Relaxed surfaces of ScMo2N3 (P63/mmc)

Miller indices refer to the conventional cell with roughly a = 3.0 Å, c = 16.0 Å. A slab's termination, or an adsorbate's site, needn't be the most stable one. Unless it was free, the lattice is the bulk crystal's, which may come from another functional.

A (10-10) slab (16 Mo, 24 N and 8 Sc atoms), relaxed in r2SCAN:
48
Lattice="2.9847 0 0 0 16.0508 0 0 0 26.101" pbc="T T F"
Mo 1.492 10.684 7.767
Mo 1.492 13.392 7.767
N 0 9.325 8.246
N 0 14.751 8.246
N 0 12.038 8.406
Sc 1.492 0.033 9.071
Sc 1.492 7.992 9.071
N 0 1.34 9.977
N 0 6.685 9.977
Mo 0 10.631 10.099
Mo 0 13.445 10.099
N 0 4.013 10.205
Mo 1.492 2.639 10.883
Mo 1.492 5.386 10.883
N 1.492 9.332 10.885
N 1.492 12.038 10.938
N 1.492 14.745 10.885
Sc 0 0.048 11.717
Sc 0 7.978 11.717
N 1.492 1.374 12.62
N 1.492 6.652 12.62
Mo 1.492 10.649 12.627
Mo 1.492 13.428 12.627
N 1.492 4.013 12.662
N 0 12.038 13.439
Mo 0 2.623 13.474
Mo 0 5.402 13.474
N 0 9.399 13.481
N 0 14.677 13.481
Sc 1.492 8.073 14.384
Sc 1.492 16.003 14.384
N 0 1.306 15.216
N 0 4.013 15.163
N 0 6.719 15.216
Mo 0 10.665 15.218
Mo 0 13.412 15.218
N 1.492 12.038 15.896
Mo 1.492 2.606 16.002
Mo 1.492 5.42 16.002
N 1.492 9.366 16.124
N 1.492 14.711 16.124
Sc 0 8.059 17.03
Sc 0 16.018 17.03
N 1.492 4.013 17.695
N 1.492 1.3 17.855
N 1.492 6.726 17.855
Mo 0 2.658 18.334
Mo 0 5.367 18.334

A (10-11) slab (20 Mo, 30 N and 10 Sc atoms), relaxed in r2SCAN with the first 25 atoms held:
60
Lattice="2.9847 0 0 1.4924 16.2576 0 0 0 28.7308" pbc="T T F"
N 2.985 8.162 11.708
N 2.985 10.789 12.131
N 1.492 16.223 12.133
Sc 1.492 6.69 12.344
N 2.985 2.592 12.556
N 2.985 13.416 12.554
N 2.985 5.218 12.979
Mo 1.492 1.101 13.189
Mo 1.492 3.809 13.625
Mo 2.985 9.161 13.614
Sc 1.492 14.614 13.62
Mo 2.985 11.869 14.05
N 1.492 7.751 14.26
N 1.492 10.378 14.683
N 2.985 15.812 14.685
Sc 2.985 6.279 14.896
N 1.492 2.181 15.108
N 1.492 13.005 15.106
N 1.492 4.808 15.531
Mo 2.985 0.69 15.741
Mo 2.985 3.398 16.177
Mo 1.492 8.75 16.166
Sc 2.985 14.203 16.172
Mo 1.492 11.458 16.602
N 2.985 7.34 16.812
N 2.985 14.118 7.705
Sc 1.492 15.39 8.395
Mo 2.985 10.026 8.839
Mo 2.985 12.827 9.043
N 1.492 8.588 9.1
N 1.492 0.382 9.533
N 1.492 11.327 9.58
Sc 2.985 7.132 9.708
N 1.492 13.916 10.029
N 1.492 2.992 10.176
N 1.492 5.684 10.39
Mo 2.985 1.523 10.611
Sc 2.985 15.082 11.03
Mo 2.985 4.256 11.059
Mo 1.492 9.545 11.109
Mo 1.492 12.304 11.523
N 2.985 9.997 17.125
N 1.492 15.357 17.255
Sc 1.492 5.886 17.504
N 2.985 1.774 17.629
N 2.985 12.586 17.667
N 2.985 4.424 18.109
Mo 1.492 0.258 18.238
Mo 1.492 3.03 18.685
Mo 2.985 8.259 18.719
Sc 1.492 13.721 18.942
Mo 2.985 10.94 18.963
N 1.492 6.873 19.432
N 1.492 9.596 19.536
N 2.985 14.968 19.853
N 1.492 1.393 20.124
Sc 2.985 5.47 20.115
Mo 1.492 16.221 20.551
N 1.492 4.023 20.728
Mo 2.985 2.616 20.982

A (20-21) slab (32 Mo, 48 N and 16 Sc atoms), relaxed in r2SCAN with the first 42 atoms held:
96
Lattice="2.9847 0 0 1.4924 32.2056 0 0 0 27.0349" pbc="T T F"
N 1.492 30.305 11.315
Mo 1.492 10.148 11.421
Mo 2.985 2.079 11.635
Mo 1.492 12.882 11.641
Sc 2.985 23.584 11.638
Mo 2.985 4.814 11.855
N 1.492 16.863 11.961
N 2.985 8.794 12.176
N 1.492 19.515 12.175
Sc 2.985 31.583 12.282
N 2.985 11.446 12.389
N 1.492 22.167 12.388
N 2.985 14.098 12.603
Mo 1.492 26.147 12.709
Sc 1.492 7.377 12.926
Mo 2.985 18.079 12.924
Mo 1.492 28.881 12.929
Mo 2.985 20.813 13.144
N 2.985 0.656 13.249
N 2.985 3.308 13.463
N 2.985 24.793 13.464
Sc 1.492 15.377 13.57
N 2.985 5.96 13.677
N 2.985 27.445 13.678
N 2.985 30.097 13.891
Mo 2.985 9.941 13.997
Mo 1.492 1.872 14.212
Mo 2.985 12.675 14.217
Sc 1.492 23.376 14.214
Mo 1.492 4.606 14.432
N 2.985 16.655 14.538
N 1.492 8.587 14.752
N 2.985 19.307 14.751
Sc 1.492 31.376 14.859
N 1.492 11.239 14.966
N 2.985 21.959 14.965
N 1.492 13.891 15.18
Mo 2.985 25.94 15.285
Sc 2.985 7.17 15.503
Mo 1.492 17.871 15.5
Mo 2.985 28.674 15.505
Mo 1.492 20.605 15.72
N 2.985 14.407 7.701
Mo 1.492 26.552 7.868
Mo 1.492 29.251 8.083
N 2.985 25.16 8.249
Sc 1.492 15.724 8.29
N 2.985 27.852 8.605
N 2.985 30.559 8.696
Sc 1.492 23.764 8.979
Mo 2.985 10.401 9.131
Mo 2.985 13.216 9.131
N 2.985 17.058 9.334
N 1.492 8.993 9.527
Sc 1.492 31.819 9.639
N 1.492 11.752 9.796
N 2.985 19.711 9.765
N 2.985 22.4 9.779
N 1.492 14.378 10.038
Mo 2.985 26.312 10.185
Sc 2.985 7.595 10.264
Mo 1.492 18.281 10.319
Mo 2.985 29.099 10.416
N 1.492 0.842 10.644
Mo 1.492 21.033 10.557
Sc 2.985 15.625 10.942
N 1.492 24.964 10.874
N 1.492 3.502 11.06
N 1.492 6.205 11.073
N 1.492 27.638 11.132
N 1.492 0.411 15.833
N 1.492 3.099 16.008
N 1.492 24.564 16.064
N 1.492 27.25 16.08
N 1.492 5.776 16.264
Sc 2.985 15.131 16.378
N 1.492 29.902 16.496
Mo 1.492 9.676 16.582
Mo 1.492 12.376 16.639
Mo 2.985 1.631 16.728
Sc 2.985 23.194 16.864
Mo 2.985 4.424 16.954
N 1.492 16.438 17.201
N 2.985 11.059 17.334
N 1.492 19.134 17.305
N 2.985 8.323 17.376
Sc 2.985 31.12 17.507
N 1.492 21.819 17.62
Mo 2.985 17.74 17.818
Mo 2.985 20.437 18.033
Sc 1.492 6.969 18.162
N 2.985 0.172 18.453
N 2.985 2.885 18.534
N 2.985 5.564 18.886
Mo 1.492 1.483 19.052
Mo 1.492 4.176 19.278

A (10-12) slab (20 Mo, 30 N and 10 Sc atoms), relaxed in r2SCAN:
60
Lattice="2.9847 0 0 0 16.8628 0 0 0 27.2108" pbc="T T F"
N 0 13.267 7.633
N 1.492 7.662 8.198
Mo 0 9.111 8.18
Sc 1.492 14.452 8.405
N 1.492 1.916 8.527
Sc 0 6.12 8.553
Mo 0 11.818 8.799
Mo 0 0.516 8.907
N 1.492 4.619 9.004
N 1.492 10.265 9.123
Mo 0 3.142 9.487
N 1.492 12.763 9.916
N 0 15.524 9.894
Mo 1.492 8.265 10.349
N 0 6.796 10.694
N 0 1.052 10.88
Sc 1.492 5.253 11.063
Sc 0 13.725 11.079
Mo 1.492 10.937 11.182
Mo 1.492 16.419 11.177
N 0 3.703 11.518
N 0 9.325 11.569
Mo 1.492 2.231 11.998
N 0 11.908 12.368
N 1.492 14.703 12.389
Mo 0 7.488 12.781
N 1.492 0.38 13.21
N 1.492 6.023 13.186
Sc 0 4.469 13.605
Mo 0 10.154 13.598
Sc 1.492 12.901 13.605
Mo 0 15.647 13.613
N 1.492 2.916 14.025
N 1.492 8.559 14.001
Mo 0 1.45 14.43
N 1.492 11.098 14.822
N 0 13.893 14.843
Mo 1.492 6.708 15.213
N 0 16.476 15.642
N 0 5.236 15.693
Mo 1.492 9.382 16.033
Mo 1.492 14.864 16.029
Sc 1.492 3.685 16.148
Sc 0 12.076 16.132
N 0 7.887 16.331
N 0 2.142 16.517
Mo 1.492 0.673 16.862
N 0 10.278 17.317
N 1.492 13.039 17.295
Mo 0 5.796 17.724
N 1.492 15.537 18.087
N 1.492 4.319 18.207
Mo 0 8.422 18.303
Mo 0 13.984 18.412
Sc 0 2.818 18.658
N 1.492 7.022 18.684
Sc 1.492 11.349 18.806
N 1.492 1.277 19.012
Mo 0 16.691 19.031
N 0 12.534 19.578
